Relaxed structures from a DFT study of these cases:
- an O vacancy with added 2 H near the interface of amorphous Al2O3 on amorphous InGaZnO4
- an O vacancy near the interface of amorphous Al2O3 on amorphous InGaZnO4

They can include metastable forms and reference structures, such as a clean host or a free molecule. Learned potentials proposed many of the starting structures, and made any amorphous part.

A periodic cell (Al52Ga20H2In20O157Zn20, charge +2), relaxed in r2SCAN:
271
Lattice="11 0 0 0 11 0 0 0 25.6374" pbc="T T T"
O 7.491 9.514 0.19
O 0.245 9.901 0.199
Ga 8.294 3.725 0.296
In 2.503 3.928 0.478
Zn 3.516 0.622 0.727
O 5.658 7.208 0.679
Zn 6.994 0.319 0.772
In 9.339 9.071 0.945
Ga 5.751 5.321 1.004
O 8.927 5.307 1.099
In 3.541 7.518 1.094
O 5.831 3.278 1.167
In 10.911 6.137 1.186
O 1.363 7.723 1.163
O 3.853 5.325 1.402
O 9.055 2.634 1.625
Zn 10.971 2.885 1.617
O 0.367 0.949 1.677
O 2.995 2.24 1.731
O 3.279 9.93 1.722
Zn 1.389 9.655 1.817
O 0.901 4.471 2.168
O 8.653 10.593 2.34
O 5.947 0.53 2.509
O 9.486 7.591 2.496
Ga 5.834 2.367 2.706
Ga 10.232 0.296 2.926
O 6.305 5.563 2.867
Zn 8.376 5.848 2.92
O 4.112 7.625 3.126
Zn 4.303 4.856 3.29
Ga 2.764 2.171 3.538
Zn 8.934 2.946 3.521
O 0.265 9.744 3.462
In 4.099 9.868 3.611
O 0.785 6.685 3.725
O 4.505 2.947 3.909
O 7.085 2.819 3.975
Ga 10.53 8.02 3.961
In 7.259 10.791 4.046
O 9.69 4.672 4.117
Ga 0.836 4.819 4.058
Zn 2.585 7.128 4.218
O 9.899 1.388 4.331
In 5.932 7.196 4.266
O 1.354 2.983 4.376
O 5.881 9.289 4.427
O 2.888 0.546 4.461
O 2.964 5.242 4.598
O 7.861 6.774 5.035
O 2.724 8.901 5.043
Zn 1.373 10.298 5.009
O 8.566 9.949 5.423
Ga 5.949 2.727 5.527
O 6.6 0.969 5.747
O 10.478 8.081 5.774
In 8.581 4.867 5.906
Zn 0.188 2.941 6.005
O 0.804 4.9 6.09
O 4.942 6.88 6.107
In 9.527 0.59 6.233
O 6.661 4.236 6.392
Zn 3.062 1.095 6.484
O 4.313 2.63 6.541
In 2.834 4.261 6.476
O 9.351 2.834 6.624
In 8.539 8.159 6.596
O 0.494 10.777 6.643
Zn 0.268 6.594 6.759
In 3.742 8.398 6.796
O 4.167 10.545 7.095
O 1.678 2.445 7.158
Zn 5.694 5.628 7.385
O 9.386 6.126 7.438
O 1.666 7.769 7.528
In 6.407 10.934 7.541
Ga 0.709 9.397 7.844
O 7.073 8.924 7.886
O 8.541 0.486 8.061
O 4.111 4.666 8.164
O 6.184 1.902 8.513
In 8.23 2.584 8.529
Ga 4.522 2.784 8.519
O 10.065 8.945 8.618
O 4.089 8.468 8.845
H 7.74 4.319 8.885
Ga 3.765 10.504 8.958
O 3.356 1.376 9.118
Zn 9.405 5.065 9.078
In 0.977 2.392 9.164
O 6.135 6.31 9.243
O 1.977 9.789 9.174
O 10.056 3.322 9.527
Zn 2.3 7.627 9.48
In 6 8.41 9.628
H 7.793 6.567 9.697
O 5.556 10.534 9.686
O 0.205 0.66 9.938
In 9.369 10.819 9.908
O 2.076 3.829 10.06
Ga 10.103 7.807 10.108
Ga 4.822 5.293 10.191
O 8.63 6.58 10.244
O 0.577 6.773 10.272
O 4.852 3.423 10.362
Zn 6.138 1.346 10.499
O 8.112 1.428 10.542
O 3.354 6.446 10.636
Zn 1.761 10.815 10.81
O 9.705 9.224 11.25
Ga 3.245 2.884 11.263
In 1.337 5.168 11.565
O 2.243 1.427 11.741
In 9.299 2.683 11.743
O 3.062 9.62 11.783
O 5.684 8.6 11.875
O 5.545 5.897 11.972
Ga 4.284 7.333 11.992
Zn 7.569 6.138 12.116
O 5.16 1.302 12.171
O 0.042 3.598 12.249
O 8.222 4.398 12.366
Zn 4.779 10.421 12.358
O 3.019 4.204 12.515
O 10.177 1.018 12.822
Ga 0.996 1.32 13.083
O 8.174 7.778 13.093
Ga 9.752 8.896 13.074
O 0.51 8.251 13.377
Ga 2.226 9.13 13.372
Zn 4.457 4.838 13.484
O 3.276 7.442 13.453
O 0.656 5.58 13.57
Ga 5.963 1.981 13.67
Ga 6.607 8.509 13.71
O 7.815 2.093 13.75
O 5.956 3.788 13.985
Al 0.094 3.989 14.05
Al 7.807 3.984 14.043
O 6.147 10.252 14.001
O 1.48 10.767 13.971
O 1.072 2.561 14.361
Al 0.643 6.943 14.598
O 9.44 9.879 14.558
In 9.337 1.016 14.816
O 9.47 3.771 14.822
O 7.49 5.575 14.968
O 3.107 9.244 15.104
O 5.744 7.647 15.175
O 4.168 5.722 15.301
Al 3.668 7.53 15.319
O 5.31 1.459 15.362
O 10.189 7.197 15.54
O 1.993 6.779 15.674
Al 1.954 10.448 15.703
Al 6.159 10.934 15.653
O 3.098 3.433 15.845
Al 5.867 5.703 15.812
Al 8.627 6.473 16.049
Al 9.84 8.942 16.022
Al 1.437 2.54 16.108
O 0.672 4.287 16.09
Al 2.46 5.068 16.078
O 7.812 0.266 16.209
O 2.279 1.019 16.326
Al 4.607 2.764 16.42
O 8.213 8.238 16.361
O 0.446 9.662 16.38
O 10.558 1.861 16.458
Al 9.839 3.559 16.656
O 5.769 4.109 16.748
O 5.52 9.752 16.779
Al 6.539 8.249 16.926
O 8.082 2.76 17.208
O 8.912 5.112 17.169
O 6.667 6.423 17.32
O 3.956 7.664 17.279
Al 7.294 4.261 17.618
O 2.715 10.152 17.681
Al 7.897 1.112 17.768
O 2.522 5.233 17.847
Al 4.187 9.31 17.849
O 4.306 1.945 17.937
O 1.542 2.593 18.071
Al 0.964 9.58 18.102
Al 2.637 1.061 18.162
Al 2.74 6.886 18.346
O 10.308 3.503 18.492
Al 1.158 4.318 18.634
O 1.37 7.942 18.564
O 10.19 9.091 18.599
O 6.479 0.523 18.651
Al 10.884 1.787 18.656
O 6.749 8.511 18.709
O 0.879 0.214 18.839
O 9.323 0.798 18.753
O 0.107 5.743 18.886
Al 7.197 6.786 19.125
Al 9.451 5.035 19.21
O 7.45 4.726 19.312
O 8.932 6.818 19.312
Al 10.684 7.432 19.279
Al 5.116 1.511 19.479
O 4.548 9.345 19.635
Al 9.466 10.297 19.676
Al 6.379 9.97 19.799
O 3.341 0.887 19.894
O 3.456 6.747 19.956
O 1.878 4.253 20.343
O 5.943 6.391 20.331
O 0.443 1.919 20.462
O 5.965 2.805 20.47
O 7.981 10.184 20.535
Al 0.968 0.204 20.734
Al 4.84 7.767 20.745
Al 6.14 4.626 20.772
O 5.564 0.351 20.892
O 9.758 4.699 20.94
O 2.061 9.764 20.86
O 0.089 7.469 21.009
Al 3.756 10.474 20.963
Al 2.944 5.483 21.068
O 10.437 10.377 21.1
Al 1.299 3.011 21.476
O 6.193 8.773 21.477
O 4.373 4.591 21.66
Al 6.568 1.662 21.83
Al 0.048 5.775 21.811
Al 1.65 8.17 21.766
O 3.602 8.245 22.013
O 8.234 2.345 22.25
O 1.818 6.287 22.165
Al 7.572 9.625 22.158
O 7.173 4.864 22.285
Al 8.85 4.186 22.379
O 2.683 2.464 22.512
O 0.994 0.462 22.562
O 0.441 3.994 22.633
O 3.869 10.945 22.781
Al 4.127 3.383 22.933
Al 10.599 10.233 22.877
O 6.978 0.116 23.046
O 9.048 9.079 23.009
O 9.769 5.922 23.093
O 5.582 2.39 23.159
Al 2.468 0.861 23.318
O 0.757 8.843 23.277
Al 4.115 7.917 23.64
Al 6.571 5.773 23.681
O 5.012 6.455 23.661
Al 9.261 7.45 23.747
Al 5.337 10.851 23.793
Al 8.665 1.705 23.86
O 9.976 0.537 24.19
O 9.301 3.532 24.203
O 7.561 7.177 24.202
Al 0.076 3.968 24.317
O 5.306 9.136 24.263
O 4.033 3.493 24.713
O 2.812 8.043 24.804
O 2.15 0.551 24.988
Al 5.687 2.639 25.042
Al 1.018 8.375 25.006
O 6.698 4.628 25.07
O 7.487 1.973 25.194
O 0.973 5.182 25.214
O 10.251 7.633 25.223
Al 6.506 8.229 25.184
O 5.184 0.819 25.304
O 0.591 2.604 25.326
Al 0.423 0.752 25.455

A periodic cell (Al52Ga20H2In20O157Zn20, charge +2), relaxed in r2SCAN:
271
Lattice="11 0 0 0 11 0 0 0 25.6374" pbc="T T T"
O 7.525 9.484 0.236
O 0.289 9.88 0.205
Ga 8.315 3.686 0.29
In 2.517 3.887 0.476
Zn 6.986 0.296 0.718
Zn 3.534 0.597 0.701
O 5.676 7.187 0.681
Ga 5.768 5.284 0.962
In 9.398 9.05 0.958
O 5.848 3.219 1.143
O 8.954 5.271 1.068
In 10.94 6.101 1.121
In 3.547 7.471 1.104
O 1.389 7.694 1.131
O 3.878 5.285 1.389
O 9.061 2.597 1.624
Zn 10.981 2.847 1.632
O 0.394 0.915 1.699
O 3.016 2.198 1.719
O 3.337 9.912 1.705
Zn 1.448 9.615 1.814
O 0.925 4.447 2.144
O 9.637 7.512 2.445
O 6.074 0.481 2.515
O 8.804 10.479 2.45
Ga 5.938 2.327 2.691
O 6.346 5.471 2.792
Zn 8.481 5.778 2.917
Ga 10.378 0.208 3.034
O 4.16 7.636 3.12
Zn 4.341 4.753 3.256
Ga 2.821 2.088 3.527
Zn 9.012 2.884 3.534
O 0.45 9.681 3.531
In 4.101 9.822 3.614
O 1.03 6.694 3.748
O 4.575 2.854 3.882
Ga 10.685 7.93 3.906
O 7.151 2.876 3.955
Ga 0.948 4.836 4.034
O 9.781 4.631 4.095
In 6.036 7.124 4.082
In 7.339 10.725 4.068
O 10.033 1.383 4.377
O 1.476 2.993 4.38
O 2.921 0.469 4.465
Zn 2.804 7.091 4.496
O 3.056 5.17 4.595
O 5.884 9.245 4.56
O 7.947 6.73 4.896
Zn 1.474 9.983 5.242
O 3.022 8.847 5.291
O 8.669 9.958 5.442
Ga 6.027 2.697 5.501
O 6.737 0.98 5.718
O 10.526 7.991 5.694
Zn 0.223 2.905 5.931
In 8.664 4.865 5.883
O 5.053 6.74 5.91
O 0.819 4.895 6.074
In 9.632 0.575 6.287
Zn 3.135 1.066 6.413
In 2.801 4.163 6.432
O 4.387 2.618 6.52
O 6.789 4.127 6.465
In 8.628 8.136 6.545
O 9.406 2.847 6.615
In 4.796 8.66 6.581
O 0.538 10.709 6.717
Zn 0.273 6.577 6.833
O 1.712 2.356 7.112
O 4.433 10.702 7.085
Zn 5.589 5.447 7.202
O 9.355 6.119 7.443
O 6.902 8.89 7.542
In 6.594 0.071 7.585
O 1.301 7.804 7.83
O 8.619 0.552 8.115
O 4.011 4.633 8.127
Ga 0.662 9.563 8.178
In 8.298 2.69 8.509
Ga 4.539 2.776 8.498
O 6.263 2.02 8.553
O 4.447 8.44 8.676
O 9.888 9.025 8.679
Ga 3.987 10.492 8.907
O 3.453 1.342 9.125
In 1.034 2.253 9.127
H 7.996 4.457 9.139
O 5.963 6.109 9.074
Zn 2.677 7.671 9.082
Zn 9.691 5.106 9.17
O 2.295 9.729 9.181
H 6.853 5.814 9.343
O 10.137 3.181 9.501
O 0.35 0.32 9.568
In 6.332 8.392 9.631
O 5.771 10.536 9.66
O 2.011 3.806 10.021
In 9.405 10.902 10.05
Ga 9.765 7.83 10.13
Ga 4.583 5.273 10.185
O 10.749 6.287 10.305
O 7.994 7.297 10.251
O 4.78 3.428 10.35
Zn 6.146 1.379 10.514
O 3.201 6.555 10.54
O 8.106 1.472 10.572
Zn 1.932 10.731 10.778
Ga 3.185 2.879 11.241
O 9.873 9.288 11.32
In 1.176 5.122 11.511
O 2.086 1.436 11.604
In 9.202 2.759 11.782
O 5.415 5.98 11.819
O 3.169 9.549 11.827
Zn 7.528 6.285 11.918
Ga 4.197 7.503 11.882
O 5.716 8.633 11.912
O 5.115 1.332 12.166
O 10.99 3.546 12.284
O 8.19 4.554 12.322
O 2.969 4.251 12.436
Zn 4.865 10.43 12.425
O 10.115 0.987 12.733
Ga 0.921 1.305 13.032
Ga 9.77 8.915 13.118
O 8.209 7.804 13.159
Zn 4.41 4.968 13.389
O 3.291 7.407 13.432
O 0.527 8.243 13.402
Ga 2.228 9.097 13.38
O 0.625 5.574 13.549
Ga 5.927 2.077 13.641
O 7.792 2.183 13.671
Ga 6.614 8.507 13.71
O 5.919 3.888 13.916
O 1.51 10.775 13.908
Al 7.781 4.097 13.993
O 6.177 10.266 14.014
Al 0.09 3.985 14.077
O 1.052 2.522 14.331
Al 0.633 6.926 14.598
O 9.484 9.92 14.602
In 9.296 1.046 14.775
O 9.437 3.786 14.8
O 7.484 5.609 14.981
O 3.116 9.246 15.088
O 5.734 7.654 15.18
O 5.312 1.502 15.325
O 4.157 5.721 15.285
Al 3.671 7.528 15.299
O 10.202 7.214 15.568
Al 6.149 10.968 15.645
O 1.994 6.778 15.66
Al 1.955 10.461 15.653
O 3.084 3.428 15.82
Al 5.854 5.713 15.793
O 0.666 4.285 16.025
Al 8.632 6.499 16.046
Al 1.428 2.531 16.079
Al 2.465 5.069 16.051
Al 9.857 8.961 16.065
O 7.797 0.325 16.184
O 2.281 1.017 16.304
O 10.54 1.872 16.424
Al 4.598 2.782 16.404
O 8.21 8.258 16.36
O 0.486 9.667 16.361
Al 9.81 3.561 16.64
O 5.763 4.118 16.724
O 5.524 9.772 16.769
Al 6.534 8.255 16.909
O 8.077 2.79 17.212
O 8.919 5.13 17.161
O 6.664 6.42 17.318
O 3.959 7.669 17.267
Al 7.285 4.3 17.599
O 2.74 10.169 17.686
Al 7.898 1.138 17.757
O 2.515 5.229 17.822
Al 4.199 9.312 17.841
O 4.312 1.95 17.917
O 1.54 2.592 18.042
Al 2.646 1.062 18.14
Al 0.997 9.587 18.076
Al 2.744 6.883 18.327
O 10.317 3.509 18.468
O 10.192 9.094 18.537
O 6.487 0.532 18.638
Al 10.889 1.791 18.641
Al 1.161 4.315 18.627
O 1.38 7.948 18.552
O 9.329 0.803 18.731
O 6.742 8.514 18.695
O 0.882 0.212 18.821
O 0.117 5.747 18.871
Al 7.201 6.793 19.117
Al 9.456 5.044 19.187
O 7.455 4.74 19.3
O 8.94 6.831 19.299
Al 10.695 7.437 19.257
Al 5.125 1.52 19.462
O 4.555 9.348 19.629
Al 9.479 10.294 19.642
Al 6.386 9.973 19.784
O 3.347 0.902 19.879
O 3.463 6.74 19.936
O 1.891 4.242 20.326
O 5.952 6.395 20.329
O 0.449 1.915 20.441
O 5.982 2.807 20.454
O 7.996 10.176 20.508
Al 0.979 0.198 20.711
Al 4.846 7.768 20.732
Al 6.156 4.628 20.762
O 2.082 9.761 20.846
O 5.573 0.355 20.876
O 9.769 4.699 20.914
Al 3.769 10.488 20.94
O 0.103 7.474 20.988
Al 2.955 5.475 21.052
O 10.452 10.361 21.07
Al 1.31 3 21.459
O 6.201 8.777 21.462
O 4.384 4.585 21.648
Al 6.586 1.66 21.812
Al 0.053 5.774 21.787
Al 1.67 8.163 21.75
O 3.614 8.214 22.011
O 1.819 6.272 22.145
Al 7.592 9.616 22.134
O 8.256 2.333 22.232
O 7.195 4.853 22.271
Al 8.877 4.178 22.363
O 1.003 0.461 22.535
O 2.693 2.456 22.5
O 0.431 3.968 22.613
O 3.88 10.931 22.763
Al 4.139 3.375 22.921
Al 10.618 10.222 22.854
O 6.996 0.103 23.023
O 9.064 9.067 22.986
O 5.596 2.38 23.14
O 9.774 5.915 23.069
Al 2.477 0.848 23.3
O 0.784 8.842 23.26
Al 4.145 7.897 23.636
Al 6.597 5.758 23.671
O 5.035 6.43 23.663
Al 9.277 7.441 23.731
Al 8.694 1.687 23.84
Al 5.354 10.826 23.762
O 9.999 0.511 24.181
O 9.321 3.509 24.192
O 7.582 7.162 24.205
Al 0.099 3.922 24.303
O 5.346 9.118 24.25
O 4.047 3.466 24.703
O 2.846 8.032 24.798
O 2.164 0.534 24.969
Al 5.705 2.614 25.019
O 6.714 4.594 25.049
Al 1.053 8.366 24.987
O 7.509 1.942 25.169
O 1.009 5.143 25.176
O 10.281 7.625 25.193
Al 6.534 8.214 25.195
O 5.207 0.789 25.279
O 0.6 2.571 25.335
Al 0.443 0.723 25.47

A periodic cell (Al52Ga20H2In20O157Zn20, charge +4), relaxed in r2SCAN:
271
Lattice="11 0 0 0 11 0 0 0 25.6374" pbc="T T T"
Ga 8.231 3.684 0.293
O 7.474 9.461 0.266
O 0.264 9.87 0.269
In 2.465 3.842 0.402
Zn 6.919 0.28 0.664
Zn 3.494 0.54 0.692
O 5.636 7.18 0.717
Ga 5.661 5.266 0.911
In 9.351 9.075 0.984
O 5.811 3.234 1.106
In 10.844 6.104 1.078
In 3.497 7.452 1.064
O 8.875 5.266 1.154
O 1.326 7.639 1.199
O 3.774 5.258 1.326
Zn 10.917 2.853 1.597
O 3.007 2.192 1.685
O 9.002 2.616 1.661
O 3.284 9.832 1.676
O 0.377 0.942 1.763
Zn 1.397 9.536 1.88
O 0.845 4.476 2.119
O 6.015 0.53 2.441
O 8.796 10.581 2.408
O 9.577 7.556 2.524
Ga 5.93 2.361 2.647
O 6.161 5.412 2.783
Zn 8.232 5.932 2.819
Ga 10.36 0.22 3.079
O 3.989 7.499 3.106
Zn 4.179 4.755 3.195
Ga 2.836 2.024 3.487
Zn 8.968 2.828 3.55
O 0.365 9.649 3.606
In 4.13 9.751 3.561
O 4.554 2.869 3.866
Ga 0.894 4.711 3.95
In 7.272 10.692 3.939
O 7.125 2.798 4.002
In 5.851 7.046 4.098
Ga 10.466 7.994 4.093
O 0.717 6.587 4.215
O 5.963 9.11 4.183
O 2.973 0.405 4.334
O 1.509 2.947 4.381
O 10.048 4.206 4.43
Zn 2.584 7.083 4.361
O 9.983 1.199 4.62
O 2.871 5.151 4.575
O 7.878 6.441 4.723
Zn 1.621 10.197 5.089
O 2.942 8.797 5.182
O 8.563 9.615 5.155
Ga 5.841 2.49 5.396
O 6.482 0.762 5.625
Zn 0.134 2.465 5.716
In 8.738 4.738 5.953
O 5.074 6.822 6.049
O 10.331 8.028 5.952
In 9.685 10.85 6.328
In 2.808 4.063 6.388
In 8.205 7.906 6.372
O 4.356 2.481 6.538
O 6.723 3.97 6.496
Zn 0.536 6.754 6.65
O 0.701 10.619 6.699
Zn 3.046 1.017 6.922
O 0.957 4.981 6.948
In 4.039 8.387 6.945
O 9.691 3.114 7.05
O 1.605 2.364 7.08
H 6.757 3.412 7.318
O 4.218 10.476 7.273
Zn 5.595 5.586 7.384
O 8.684 6.159 7.417
In 6.404 10.92 7.543
O 1.857 7.894 7.668
O 6.828 8.794 7.664
O 8.473 0.301 7.878
O 4.057 4.59 8.02
Ga 0.935 9.46 8.131
O 6.436 2.199 8.527
Ga 4.627 2.852 8.532
In 0.428 3.615 8.497
In 8.663 2.221 8.643
O 3.558 1.373 9.02
O 10.314 9.303 8.984
O 4.269 8.405 9.068
Zn 8.18 5.708 9.198
O 6.189 6.016 9.222
Ga 3.922 10.348 9.239
O 10.789 1.557 9.318
O 2.053 10.213 9.369
Zn 2.37 7.351 9.469
O 9.46 4.228 9.569
Zn 1.662 1.123 9.667
In 6.395 8.323 9.707
O 5.781 10.558 9.663
O 1.772 3.971 10.015
O 8.338 7.272 10.339
Ga 10.092 7.964 10.295
O 4.715 3.463 10.386
Ga 4.914 5.303 10.424
O 0.57 6.892 10.361
In 9.91 0.035 10.494
Zn 6.255 1.345 10.476
H 9.785 4.349 10.488
O 8.243 1.45 10.57
O 3.399 6.398 10.72
Ga 3.025 3.063 11.154
O 2.212 1.47 11.507
O 9.831 9.296 11.555
In 1.289 5.345 11.67
O 3.465 9.358 11.821
O 5.986 8.556 11.913
In 9.121 2.676 12.048
Ga 4.31 7.565 11.967
O 5.573 5.988 12.054
Zn 7.63 6.34 12.108
O 5.347 1.231 12.154
O 10.821 3.796 12.194
O 8.091 4.503 12.367
Zn 5.026 10.366 12.419
O 10.302 0.916 12.452
O 2.927 4.249 12.523
Ga 1.094 1.235 12.938
Ga 9.859 8.888 13.331
Ga 2.346 9.083 13.306
O 8.332 7.739 13.361
Zn 4.418 4.927 13.467
O 3.324 7.321 13.475
O 0.617 8.26 13.502
Ga 5.977 1.989 13.67
O 7.885 2.088 13.746
O 0.641 5.621 13.664
Ga 6.718 8.473 13.824
O 1.64 10.756 13.842
O 5.928 3.785 13.967
Al 0.045 4.021 14.053
Al 7.736 4.113 14.072
O 6.257 10.223 14.073
O 0.891 2.463 14.249
Al 0.675 6.976 14.727
O 9.411 3.82 14.816
O 9.541 9.952 14.762
In 9.318 1.01 14.953
O 7.453 5.616 15.028
O 3.183 9.232 15.069
O 5.736 7.632 15.23
O 5.32 1.457 15.341
O 4.162 5.69 15.331
Al 3.693 7.514 15.322
Al 2.014 10.439 15.606
O 10.233 7.25 15.683
Al 6.155 10.934 15.697
O 3.07 3.397 15.761
O 2.031 6.777 15.766
Al 5.838 5.732 15.871
Al 1.408 2.515 16.021
O 0.662 4.253 16
Al 2.476 5.042 16.068
Al 8.643 6.518 16.053
O 7.782 0.316 16.267
O 2.262 1.008 16.264
Al 9.878 8.977 16.306
O 0.573 9.65 16.34
Al 4.597 2.774 16.382
O 8.182 8.254 16.37
O 10.542 1.883 16.454
Al 9.818 3.59 16.659
O 5.757 4.107 16.746
O 5.531 9.752 16.814
Al 6.526 8.238 16.963
O 8.078 2.804 17.225
O 8.916 5.144 17.176
O 3.972 7.66 17.301
O 6.644 6.407 17.381
Al 7.277 4.313 17.623
O 2.781 10.198 17.69
Al 7.864 1.167 17.813
O 2.523 5.19 17.839
O 4.3 1.959 17.902
Al 4.207 9.3 17.874
O 1.532 2.578 18.025
Al 1.067 9.603 18.043
Al 2.65 1.077 18.113
Al 2.724 6.864 18.317
O 10.135 9.096 18.37
O 10.32 3.512 18.476
Al 10.885 1.784 18.637
Al 1.161 4.293 18.639
O 1.371 7.965 18.558
O 6.456 0.543 18.668
O 9.317 0.805 18.735
O 6.739 8.512 18.738
O 0.864 0.192 18.809
O 0.125 5.745 18.856
Al 9.455 5.054 19.183
Al 7.199 6.792 19.16
Al 10.699 7.432 19.228
O 7.456 4.751 19.325
O 8.946 6.848 19.296
Al 5.096 1.535 19.465
Al 9.458 10.27 19.598
O 4.543 9.348 19.657
Al 6.365 9.979 19.807
O 3.334 0.916 19.87
O 3.433 6.735 19.939
O 1.861 4.225 20.343
O 0.427 1.893 20.43
O 5.938 6.4 20.362
O 5.964 2.816 20.453
O 7.988 10.174 20.507
Al 0.957 0.177 20.692
Al 4.818 7.766 20.745
Al 6.138 4.631 20.77
O 5.552 0.365 20.897
O 9.748 4.721 20.911
O 2.079 9.761 20.853
Al 3.751 10.509 20.933
O 0.09 7.485 20.966
O 10.449 10.293 21.02
Al 2.923 5.47 21.054
Al 1.263 2.982 21.463
O 6.171 8.788 21.494
O 4.359 4.588 21.654
Al 1.652 8.156 21.748
Al 6.571 1.667 21.805
Al 0.017 5.79 21.779
O 3.578 8.174 22.027
Al 7.575 9.62 22.134
O 8.245 2.33 22.242
O 1.775 6.252 22.151
O 7.179 4.847 22.279
Al 8.865 4.171 22.358
O 0.948 0.447 22.522
O 2.647 2.443 22.508
O 0.343 3.918 22.612
Al 10.588 10.204 22.826
O 3.837 10.92 22.758
Al 4.107 3.355 22.895
O 6.985 0.102 23.042
O 9.043 9.07 22.985
O 5.571 2.371 23.128
O 9.755 5.921 23.08
Al 2.426 0.826 23.293
O 0.743 8.831 23.271
Al 6.572 5.762 23.663
O 5.004 6.426 23.731
Al 9.24 7.448 23.729
Al 4.096 7.882 23.651
Al 5.319 10.807 23.737
Al 8.65 1.66 23.848
O 9.969 0.494 24.207
O 9.268 3.507 24.239
O 7.55 7.168 24.209
Al 0.038 3.898 24.3
O 5.287 9.11 24.274
O 4.021 3.457 24.677
O 2.774 8.008 24.803
O 2.115 0.515 24.967
Al 5.654 2.582 24.992
Al 0.998 8.369 24.999
O 6.696 4.614 25.05
O 7.464 1.936 25.178
O 0.935 5.123 25.172
O 10.225 7.636 25.218
Al 6.482 8.197 25.203
O 5.153 0.774 25.254
O 0.565 2.556 25.351
Al 0.407 0.7 25.489
